Relaxed structures: P41212 SiO2(100) on P4/nmm BaHI(001)

2 cells of SiO2(100) on 3 of BaHI(001), with [010] along [100]; the film is strained by +3.2% and −4.8% in the plane and −0.2% along its normal. The learned potential PET-MAD placed the film on the substrate, for up to three pairs of terminations. DFT then relaxed up to 6 Å on each side of the interface, with the rest of the substrate held and the rest of the film rigid, and the same atoms of each slab alone.

The interface (18 Ba, 18 H, 18 I, 64 O and 32 Si atoms), relaxed in r2SCAN+rVV10:
150
Lattice="4.7147 0 0 0 14.144 0 0 0 56" pbc="T T F"
I 2.357 0 7.361
I 2.357 4.715 7.361
I 2.357 9.429 7.361
Ba 0 2.358 8.773
Ba 0 7.073 8.773
Ba 0 11.787 8.773
H 0 -0.001 10.072
H 2.351 2.355 10.072
H 0 4.714 10.072
H 2.351 7.069 10.072
H 0 9.429 10.072
H 2.351 11.784 10.072
Ba 2.353 0.002 11.396
Ba 2.353 4.716 11.396
Ba 2.353 9.431 11.396
I 0 2.357 12.665
I 0 7.072 12.665
I 0 11.787 12.665
I 2.357 0 15.108
I 2.357 4.715 15.108
I 2.357 9.429 15.108
Ba 0 2.357 16.405
Ba 0 7.072 16.405
Ba 0 11.787 16.405
H 0 0 17.736
H 2.357 2.357 17.736
H 0 4.715 17.736
H 2.357 7.072 17.736
H 0 9.429 17.736
H 2.357 11.787 17.736
Ba 2.357 0 19.068
Ba 2.357 4.715 19.068
Ba 2.357 9.429 19.068
I 0 2.357 20.365
I 0 7.072 20.365
I 0 11.787 20.365
I 2.357 0 22.808
I 2.357 4.715 22.808
I 2.357 9.429 22.808
Ba 4.713 7.134 24.041
Ba 0.007 2.29 24.083
Ba 4.7 11.784 24.215
H 2.368 2.316 25.275
H 0.014 4.826 25.272
H 2.348 7.108 25.535
H 4.706 14.094 25.492
H 2.317 11.739 25.681
H 4.699 9.383 25.753
Ba 2.377 4.59 26.453
Ba 2.354 0.197 26.934
Ba 2.334 9.318 27.176
I 0.024 2.589 27.904
I 0.037 6.519 28.185
I 4.627 11.943 28.351
O 2.486 0.671 29.349
O 2.26 8.791 29.574
Si 4.429 6.219 30.704
Si 2.104 0.258 30.8
O 2.86 6.46 30.813
Si 4.381 12.688 30.765
Si 2.102 7.944 30.878
O 0.514 14.015 30.964
O 2.86 12.95 31.149
O 0.156 4.767 31.222
O 0.565 7.459 31.233
O 0.289 11.368 31.436
O 2.396 1.249 32.061
O 2.657 8.589 32.245
Si 0.405 4.172 32.734
O 1.94 3.74 32.928
O 4.292 2.82 33.017
Si 0.651 11.19 33.006
Si 2.75 2.349 33.167
O 2.222 10.977 33.26
Si 3.006 9.569 33.442
O 4.587 9.878 33.532
O 0.024 5.405 33.709
O 0.121 12.535 33.718
O 2.512 1.797 34.68
O 2.555 8.939 34.839
Si 4.506 5.905 35.227
Si 4.506 12.977 35.227
O 2.97 6.348 35.425
O 2.97 13.42 35.425
O 0.613 0.186 35.551
O 0.613 7.258 35.551
Si 2.148 0.629 35.75
Si 2.148 7.701 35.75
O 0.15 4.656 36.183
O 0.15 11.728 36.183
O 2.378 1.117 37.268
O 2.378 8.189 37.268
Si 0.381 4.165 37.699
Si 0.381 11.237 37.699
O 1.916 3.722 37.898
O 1.916 10.794 37.898
O 4.273 2.812 38.022
O 4.273 9.884 38.022
Si 2.738 2.369 38.221
Si 2.738 9.441 38.221
O 0.021 5.416 38.652
O 0.021 12.488 38.652
O 2.51 1.879 39.738
O 2.51 8.951 39.738
Si 4.506 5.905 40.169
Si 4.506 12.977 40.169
O 2.97 6.348 40.367
O 2.97 13.42 40.367
O 0.613 0.186 40.493
O 0.613 7.258 40.493
Si 2.148 0.629 40.691
Si 2.148 7.701 40.691
O 0.15 4.656 41.124
O 0.15 11.728 41.124
O 2.378 1.117 42.21
O 2.378 8.189 42.21
Si 0.381 4.165 42.641
Si 0.381 11.237 42.641
O 1.916 3.722 42.84
O 1.916 10.794 42.84
O 4.273 2.812 42.964
O 4.273 9.884 42.964
Si 2.738 2.369 43.163
Si 2.738 9.441 43.163
O 0.021 5.416 43.593
O 0.021 12.488 43.593
O 2.492 1.87 44.691
O 2.492 8.942 44.691
Si 4.468 5.869 45.116
Si 4.468 12.941 45.116
O 2.915 6.305 45.255
O 2.915 13.377 45.255
O 0.551 0.182 45.446
O 0.551 7.254 45.446
Si 2.099 0.571 45.589
Si 2.099 7.643 45.589
O 0.114 4.611 46.036
O 0.114 11.683 46.036
O 2.445 1.128 47.102
O 2.445 8.2 47.102
Si 2.969 2.57 47.464
Si 2.969 9.642 47.464
O 2.041 3.809 47.567
Si 0.463 4.375 47.643
O 2.041 10.881 47.567
Si 0.463 11.447 47.643
O 4.465 2.814 47.834
O 4.465 9.886 47.834
O 0.141 5.498 48.612
O 0.141 12.57 48.612

The strained slab of P41212 SiO2(100) alone (64 O and 32 Si atoms), relaxed in r2SCAN+rVV10:
96
Lattice="4.7147 0 0 0 14.144 0 0 0 32" pbc="T T F"
O 2.658 8.849 6.626
O 2.938 13.833 7.031
O 2.904 6.198 7.502
O 0.621 7.269 7.609
Si 2.214 7.796 7.617
Si 4.426 6.037 7.773
O 0.286 4.605 8.149
Si 3.992 13.19 8.139
O 0.481 0.127 8.185
O 4.611 11.708 8.179
Si 2.051 0.284 8.294
O 2.347 1.811 8.757
O 2.469 8.02 9.24
O 2.893 13.497 9.357
O 1.952 10.654 9.624
Si 0.413 11.112 9.614
Si 0.545 4.173 9.717
O 4.327 9.779 10.026
Si 2.849 2.514 10.119
O 4.435 2.837 10.063
O 2.088 3.955 10.085
Si 2.776 9.344 10.098
O 0.004 5.476 10.502
O 0.198 12.377 10.608
O 2.524 1.776 11.51
O 2.48 8.952 11.643
Si 4.511 5.889 12.054
Si 4.511 12.961 12.054
O 2.976 6.332 12.253
O 2.976 13.404 12.253
O 0.618 0.171 12.378
O 0.618 7.243 12.378
Si 2.154 0.613 12.577
Si 2.154 7.685 12.577
O 0.156 4.641 13.01
O 0.156 11.713 13.01
O 2.384 1.101 14.095
O 2.384 8.174 14.095
Si 0.387 4.149 14.526
Si 0.387 11.221 14.526
O 1.922 3.706 14.726
O 1.922 10.778 14.726
O 4.279 2.797 14.849
O 4.279 9.869 14.849
Si 2.744 2.353 15.048
Si 2.744 9.425 15.048
O 0.026 5.4 15.479
O 0.026 12.472 15.479
O 2.515 1.863 16.566
O 2.515 8.935 16.566
Si 4.511 5.889 16.996
Si 4.511 12.961 16.996
O 2.976 6.332 17.194
O 2.976 13.404 17.194
O 0.618 0.171 17.32
O 0.618 7.243 17.32
Si 2.154 0.613 17.519
Si 2.154 7.685 17.519
O 0.156 4.641 17.952
O 0.156 11.713 17.952
O 2.384 1.101 19.037
O 2.384 8.174 19.037
Si 0.387 4.149 19.468
Si 0.387 11.221 19.468
O 1.922 3.706 19.667
O 1.922 10.778 19.667
O 4.279 2.797 19.791
O 4.279 9.869 19.791
Si 2.744 2.353 19.99
Si 2.744 9.425 19.99
O 0.026 5.4 20.421
O 0.026 12.472 20.421
O 2.498 1.854 21.518
O 2.498 8.926 21.518
Si 4.474 5.853 21.944
Si 4.474 12.925 21.944
O 2.92 6.29 22.083
O 2.92 13.362 22.083
O 0.556 0.166 22.273
O 0.556 7.238 22.273
Si 2.104 0.555 22.416
Si 2.104 7.627 22.416
O 0.119 4.595 22.863
O 0.119 11.667 22.863
O 2.451 1.113 23.929
O 2.451 8.185 23.929
Si 2.974 2.554 24.291
Si 2.974 9.626 24.291
O 2.046 3.794 24.394
O 2.046 10.866 24.394
Si 0.469 4.359 24.47
Si 0.469 11.431 24.47
O 4.47 2.798 24.661
O 4.47 9.87 24.661
O 0.146 5.482 25.439
O 0.146 12.554 25.439

The interface (18 Ba, 18 H, 18 I, 64 O and 32 Si atoms), relaxed in r2SCAN+rVV10:
150
Lattice="4.7147 0 0 0 14.144 0 0 0 56" pbc="T T F"
I 2.357 0 6.765
I 2.357 4.715 6.765
I 2.357 9.429 6.765
Ba 0 2.358 8.176
Ba 0 7.073 8.176
Ba 0 11.787 8.176
H 0 -0.001 9.475
H 2.351 2.355 9.476
H 0 4.714 9.475
H 2.351 7.069 9.476
H 0 9.429 9.475
H 2.351 11.784 9.476
Ba 2.353 0.002 10.8
Ba 2.353 4.716 10.8
Ba 2.353 9.431 10.8
I 0 2.357 12.069
I 0 7.072 12.069
I 0 11.787 12.069
I 2.357 0 14.511
I 2.357 4.715 14.511
I 2.357 9.429 14.511
Ba 0 2.357 15.808
Ba 0 7.072 15.808
Ba 0 11.787 15.808
H 0 0 17.14
H 2.357 2.357 17.14
H 0 4.715 17.14
H 2.357 7.072 17.14
H 0 9.429 17.14
H 2.357 11.787 17.14
Ba 2.357 0 18.472
Ba 2.357 4.715 18.472
Ba 2.357 9.429 18.472
I 0 2.357 19.769
I 0 7.072 19.769
I 0 11.787 19.769
I 2.357 0 22.211
I 2.357 4.715 22.211
I 2.357 9.429 22.211
Ba 0.006 2.323 23.438
Ba 4.709 7.134 23.55
Ba 0.004 11.786 23.52
H 2.351 7.078 24.693
H 4.701 4.513 24.815
H 4.705 9.591 24.882
H 2.365 2.337 24.956
H 2.351 11.84 25.036
H 0.055 0.02 25.067
Ba 2.338 4.82 26.005
Ba 2.342 9.367 26.311
Ba 2.41 0.043 26.375
I 4.701 6.985 27.134
I 4.634 3.399 28.303
I 4.53 11.549 28.518
O 1.971 0.649 28.624
O 2.38 8.684 28.616
Si 2.013 8.564 30.121
Si 1.895 0.913 30.161
O 0.429 8.84 30.456
O 0.389 1.262 30.734
O 2.691 2.282 30.659
Si 4.248 2.607 30.663
Si 4.293 10.169 30.656
O 2.363 7.145 30.86
O 2.772 9.797 30.952
O 2.472 13.813 31.036
O 4.617 3.726 31.732
O 0.16 11.115 31.792
Si 2.606 6.638 32.366
O 4.147 6.207 32.601
Si 2.804 13.665 32.6
O 1.8 5.266 32.701
Si 0.255 4.845 32.858
O 4.376 13.438 32.885
Si 0.461 12.045 33.063
O 2.035 12.356 33.162
O 2.297 0.855 33.35
O 2.217 7.854 33.356
O 4.702 4.25 34.338
O 0.004 11.355 34.428
Si 1.974 1.277 34.866
Si 1.974 8.348 34.866
O 0.439 1.719 35.065
O 0.439 8.791 35.065
O 2.796 2.63 35.19
O 2.796 9.702 35.19
Si 4.331 3.072 35.389
Si 4.331 10.144 35.389
O 2.333 0.028 35.822
O 2.333 7.1 35.822
O 4.562 3.561 36.907
O 4.562 10.633 36.907
Si 2.564 6.609 37.338
Si 2.564 13.681 37.338
O 4.099 6.165 37.537
O 4.099 13.237 37.537
O 1.742 5.256 37.661
O 1.742 12.328 37.661
Si 0.207 4.812 37.86
Si 0.207 11.884 37.86
O 2.204 0.787 38.291
O 2.204 7.86 38.291
O 4.693 4.322 39.377
O 4.693 11.394 39.377
Si 1.974 1.277 39.808
Si 1.974 8.348 39.808
O 0.439 1.719 40.006
O 0.439 8.791 40.006
O 2.796 2.63 40.132
O 2.796 9.702 40.132
Si 4.331 3.072 40.331
Si 4.331 10.144 40.331
O 2.333 0.028 40.764
O 2.333 7.1 40.764
O 4.562 3.561 41.849
O 4.562 10.633 41.849
Si 2.564 6.609 42.28
Si 2.564 13.681 42.28
O 4.099 6.165 42.479
O 4.099 13.237 42.479
O 1.742 5.256 42.603
O 1.742 12.328 42.603
Si 0.207 4.812 42.802
Si 0.207 11.884 42.802
O 2.204 0.787 43.233
O 2.204 7.86 43.233
O 4.677 4.383 44.339
O 4.677 11.455 44.339
Si 1.908 1.419 44.674
Si 1.908 8.491 44.674
O 0.349 1.75 44.84
O 0.349 8.823 44.84
O 2.711 2.786 44.889
O 2.711 9.858 44.889
Si 4.256 3.106 45.247
Si 4.256 10.178 45.247
O 2.392 0.361 45.822
O 2.392 7.433 45.822
Si 2.794 6.155 46.632
Si 2.794 13.227 46.632
O 1.773 5 46.748
O 1.773 12.072 46.748
O 4.444 3.461 46.791
O 4.444 10.533 46.791
O 4.236 6.06 47.196
O 4.236 13.132 47.196
Si 0.406 4.655 47.71
Si 0.406 11.727 47.71
O 0.658 4.544 49.197
O 0.658 11.616 49.197

The strained slab of P41212 SiO2(100) alone (64 O and 32 Si atoms), relaxed in r2SCAN+rVV10:
96
Lattice="4.7147 0 0 0 14.144 0 0 0 34.56" pbc="T T F"
O 2.366 7.932 6.875
O 0.444 2.207 8.363
Si 2.082 8.064 8.351
O 0.507 8.4 8.876
O 2.772 9.486 9.114
Si 4.294 9.504 9.415
O 2.088 0.055 9.493
Si 1.494 1.567 9.464
O 2.717 2.604 9.528
O 2.533 6.924 9.458
Si 4.28 2.817 9.634
O 4.56 4.321 10.122
O 0.108 10.623 10.373
O 0.398 1.842 10.683
O 4.162 13.136 10.887
Si 2.628 13.631 10.927
Si 2.702 6.669 11.018
Si 0.293 11.867 11.405
O 1.836 12.292 11.363
Si 0.312 5.048 11.491
O 1.894 5.347 11.493
O 4.244 6.465 11.478
O 2.199 7.981 11.835
O 2.418 0.717 11.937
O 4.691 4.251 12.853
O 4.645 11.383 12.889
Si 1.976 1.29 13.379
Si 1.976 8.362 13.379
O 0.441 1.733 13.577
O 0.441 8.805 13.577
O 2.798 2.644 13.703
O 2.798 9.716 13.703
Si 4.333 3.086 13.902
Si 4.333 10.158 13.902
O 2.336 0.041 14.335
O 2.336 7.113 14.335
O 4.564 3.574 15.42
O 4.564 10.646 15.42
Si 2.567 6.622 15.851
Si 2.567 13.694 15.851
O 4.102 6.179 16.05
O 4.102 13.251 16.05
O 1.744 5.27 16.174
O 1.744 12.342 16.174
Si 0.209 4.826 16.373
Si 0.209 11.898 16.373
O 2.206 0.801 16.804
O 2.206 7.873 16.804
O 4.695 4.336 17.89
O 4.695 11.408 17.89
Si 1.976 1.29 18.321
Si 1.976 8.362 18.321
O 0.441 1.733 18.519
O 0.441 8.805 18.519
O 2.798 2.644 18.645
O 2.798 9.716 18.645
Si 4.333 3.086 18.843
Si 4.333 10.158 18.843
O 2.336 0.041 19.276
O 2.336 7.113 19.276
O 4.564 3.574 20.362
O 4.564 10.646 20.362
Si 2.567 6.622 20.793
Si 2.567 13.694 20.793
O 4.102 6.179 20.992
O 4.102 13.251 20.992
O 1.744 5.27 21.115
O 1.744 12.342 21.115
Si 0.209 4.826 21.315
Si 0.209 11.898 21.315
O 2.206 0.801 21.745
O 2.206 7.873 21.745
O 4.679 4.396 22.852
O 4.679 11.468 22.852
Si 1.91 1.433 23.187
Si 1.91 8.505 23.187
O 0.351 1.764 23.353
O 2.713 2.8 23.402
O 0.351 8.836 23.353
O 2.713 9.872 23.402
Si 4.258 3.12 23.76
Si 4.258 10.192 23.76
O 2.394 0.375 24.335
O 2.394 7.447 24.335
Si 2.796 6.169 25.145
Si 2.796 13.241 25.145
O 4.447 3.474 25.304
O 1.775 5.013 25.261
O 4.447 10.546 25.304
O 1.775 12.086 25.261
O 4.239 6.073 25.709
O 4.239 13.145 25.709
Si 0.408 4.668 26.223
Si 0.408 11.74 26.223
O 0.661 4.558 27.71
O 0.661 11.63 27.71
